Relaxed structures from a DFT study of Sn at the Σ5 (210)[001] symmetric tilt grain boundary in bcc Mo

They can include metastable forms and reference structures, such as a clean host or a free molecule. Learned potentials proposed many of the starting structures, and made any amorphous part.

A slab (Mo145Sn), relaxed in r2SCAN with the first 21 atoms held:
146
Lattice="12.6031 0 0 0 7.0453 0 0 0 38.36" pbc="T T F"
Mo 2.376 6.385 17.696
Mo 5.518 6.445 17.735
Mo 8.611 6.407 17.716
Mo 11.773 6.369 17.674
Mo 0.765 4.234 18.107
Mo 3.894 4.19 18.112
Mo 7.087 4.167 18.13
Mo 10.257 4.192 18.113
Mo 11.947 1.785 18.876
Mo 1.913 1.766 19.008
Mo 9.458 1.677 19.153
Mo 4.397 1.759 19.28
Mo 6.964 1.787 19.431
Mo 2.398 4.194 20.187
Mo 5.528 4.236 20.19
Mo 8.638 4.195 20.188
Mo 11.805 4.174 20.171
Mo 0.776 6.447 20.563
Mo 3.915 6.391 20.597
Mo 7.118 6.372 20.633
Mo 10.282 6.41 20.575
Sn 8.651 5.049 6.138
Mo 5.544 4.871 6.504
Mo 0.778 2.695 7.15
Mo 7.037 2.805 7.116
Mo 10.168 2.767 7.138
Mo 3.973 2.874 7.112
Mo 8.645 0.71 7.662
Mo 2.332 0.775 7.723
Mo 5.464 0.81 7.718
Mo 11.815 0.78 7.7
Mo 3.927 5.646 8.327
Mo 0.793 5.738 8.425
Mo 7.007 5.658 8.395
Mo 10.252 5.699 8.385
Mo 8.654 3.546 9.045
Mo 11.802 3.543 9.031
Mo 2.341 3.555 9.043
Mo 5.488 3.532 9.126
Mo 0.76 1.421 9.801
Mo 3.908 1.416 9.782
Mo 7.076 1.409 9.787
Mo 10.226 1.412 9.778
Mo 2.335 6.348 10.47
Mo 11.811 6.35 10.463
Mo 5.484 6.351 10.496
Mo 8.656 6.35 10.489
Mo 0.766 4.237 11.18
Mo 3.912 4.246 11.199
Mo 7.071 4.248 11.215
Mo 10.224 4.24 11.175
Mo 2.346 2.134 11.894
Mo 5.5 2.129 11.914
Mo 8.64 2.138 11.886
Mo 11.79 2.128 11.886
Mo 0.77 0.016 12.586
Mo 3.924 0.023 12.613
Mo 7.069 0.024 12.63
Mo 10.209 0.014 12.584
Mo 2.347 4.963 13.31
Mo 5.498 4.957 13.321
Mo 8.639 4.954 13.316
Mo 11.792 4.966 13.29
Mo 7.07 2.85 14.028
Mo 0.769 2.856 13.965
Mo 3.922 2.856 14.005
Mo 10.214 2.852 13.978
Mo 2.352 0.714 14.711
Mo 5.497 0.712 14.735
Mo 8.634 0.71 14.72
Mo 11.792 0.714 14.7
Mo 0.769 5.674 15.416
Mo 3.923 5.681 15.449
Mo 10.214 5.675 15.426
Mo 7.067 5.688 15.473
Mo 5.488 3.548 16.104
Mo 8.66 3.548 16.1
Mo 2.325 3.552 16.083
Mo 11.807 3.55 16.068
Mo 0.765 1.405 16.67
Mo 10.237 1.411 16.701
Mo 3.877 1.42 16.773
Mo 7.081 1.435 16.868
Mo 11.807 1.436 21.444
Mo 2.417 1.423 21.523
Mo 5.528 1.41 21.633
Mo 8.656 1.416 21.605
Mo 0.802 3.543 22.181
Mo 3.967 3.558 22.212
Mo 7.088 3.55 22.227
Mo 10.234 3.553 22.196
Mo 11.829 5.688 22.835
Mo 2.368 5.683 22.859
Mo 5.521 5.678 22.887
Mo 8.68 5.68 22.877
Mo 0.795 0.713 23.564
Mo 3.939 0.714 23.582
Mo 7.102 0.716 23.604
Mo 10.263 0.712 23.569
Mo 2.37 2.858 24.297
Mo 5.522 2.866 24.341
Mo 8.68 2.861 24.326
Mo 11.828 2.857 24.279
Mo 0.795 4.95 24.959
Mo 3.942 4.966 24.992
Mo 7.101 4.965 24.993
Mo 10.257 4.962 24.982
Mo 2.364 0.032 25.695
Mo 5.521 0.029 25.722
Mo 8.683 0.028 25.714
Mo 11.832 0.032 25.68
Mo 0.797 2.138 26.387
Mo 3.942 2.127 26.401
Mo 7.101 2.135 26.417
Mo 10.257 2.126 26.395
Mo 2.371 4.258 27.1
Mo 5.529 4.258 27.125
Mo 8.672 4.256 27.118
Mo 11.826 4.256 27.092
Mo 7.101 6.349 27.824
Mo 0.796 6.351 27.771
Mo 3.958 6.355 27.829
Mo 10.241 6.354 27.822
Mo 2.376 1.412 28.536
Mo 5.536 1.429 28.535
Mo 8.666 1.428 28.53
Mo 11.823 1.411 28.531
Mo 0.798 3.537 29.183
Mo 3.951 3.531 29.197
Mo 10.248 3.53 29.192
Mo 7.1 3.573 29.246
Mo 2.379 5.66 29.972
Mo 5.527 5.703 29.957
Mo 8.673 5.702 29.953
Mo 11.82 5.659 29.968
Mo 0.798 0.775 30.572
Mo 3.968 0.809 30.61
Mo 7.1 0.771 30.575
Mo 10.231 0.808 30.605
Mo 5.474 2.878 31.192
Mo 8.726 2.877 31.189
Mo 2.351 2.889 31.272
Mo 11.847 2.886 31.269
Mo 3.91 4.897 31.801
Mo 10.29 4.898 31.797
Mo 0.795 4.781 31.854
